Relaxed structures from a DFT study of the aqueous cleavage of the Si-F bond of Si(SiH3)3-F (a cluster model of silicon after a halogen's etch) by OH⁻; 4 further explicit waters

They can include metastable forms and fragments. Learned potentials proposed many of the starting structures.

The reactants' complex (1 F, 18 H, 5 O and 4 Si atoms, charge -1, singlet), relaxed in B3LYP-D4 in a continuum of water:
28
pbc="F F F"
Si -2.282 -2.158 -0.742
Si -1.155 -1.465 1.196
Si -1.53 0.772 1.813
Si 1.063 -2.198 1.415
F -1.959 -2.306 2.418
O 3.746 0.019 -1.104
O 0.026 -0.227 -0.676
O -1.351 1.677 -2.213
O 0.516 3.531 -1.217
O 1.763 1.488 -0.17
H -1.331 -2.68 -1.759
H -3.041 -1.033 -1.347
H -3.253 -3.244 -0.428
H -0.255 1.482 2.09
H -2.263 1.517 0.758
H -2.352 0.813 3.055
H 1.954 -1.074 1.805
H 1.569 -2.77 0.139
H 1.177 -3.252 2.462
H 3.478 -0.896 -0.931
H 0.777 0.495 -0.429
H 0.448 -0.825 -1.31
H -0.975 0.923 -1.706
H -0.776 2.424 -1.931
H 1.022 2.776 -0.759
H 1.844 1.57 0.791
H 2.998 0.58 -0.724
H 0.143 4.06 -0.497

The products' complex (1 F, 18 H, 5 O and 4 Si atoms, charge -1, singlet), relaxed in B3LYP-D4 in a continuum of water:
28
pbc="F F F"
Si -2.355 -1.872 1.174
Si -0.214 -0.951 0.867
Si 0.4 -1.289 -1.381
Si 1.303 -2.137 2.224
F 1.508 2.144 0.412
O -2.606 2.022 0.559
O -0.285 0.657 1.291
O -1.978 2.01 -2.176
O 0.692 2.55 -2.01
O 3.731 0.775 0.209
H -2.274 -3.35 1.02
H -3.326 -1.351 0.176
H -2.876 -1.57 2.535
H -0.597 -0.708 -2.321
H 1.732 -0.704 -1.692
H 0.47 -2.756 -1.631
H 2.693 -1.634 2.065
H 0.934 -2.023 3.662
H 1.284 -3.579 1.853
H -1.808 1.563 0.9
H 0.46 1.271 0.957
H -2.455 2.038 -0.413
H -2.061 1.09 -2.469
H -1.001 2.173 -2.138
H 1.223 1.973 -2.578
H 1.029 2.388 -1.083
H 2.881 1.285 0.283
H 3.495 -0.016 -0.296

An intermediate (1 F, 18 H, 5 O and 4 Si atoms, charge -1, singlet), relaxed in B3LYP-D4 in a continuum of water:
28
pbc="F F F"
Si -3.048 0.894 -1.197
Si -1.09 0.057 -0.197
Si -2.39 -0.865 1.698
Si -0.448 -2.111 -0.855
F -0.056 0.833 -1.5
O -0.201 0.937 0.96
O 3.521 0.605 0.433
O 1.722 -0.573 2.226
O 2.47 0.135 -2.082
O 1.808 2.769 0.398
H -4.114 -0.151 -1.173
H -3.579 2.047 -0.41
H -2.94 1.368 -2.609
H -1.552 -1.535 2.75
H -3.154 0.175 2.468
H -3.431 -1.894 1.362
H -1.661 -2.973 -0.963
H 0.297 -2.252 -2.143
H 0.414 -2.736 0.194
H 0.441 1.602 0.615
H 3.214 0.319 -0.458
H 2.962 0.101 1.068
H 0.961 -0.072 1.842
H 1.536 -1.501 2.016
H 1.529 0.371 -1.908
H 2.441 -0.765 -2.44
H 2.515 2.076 0.402
H 1.83 3.14 -0.497
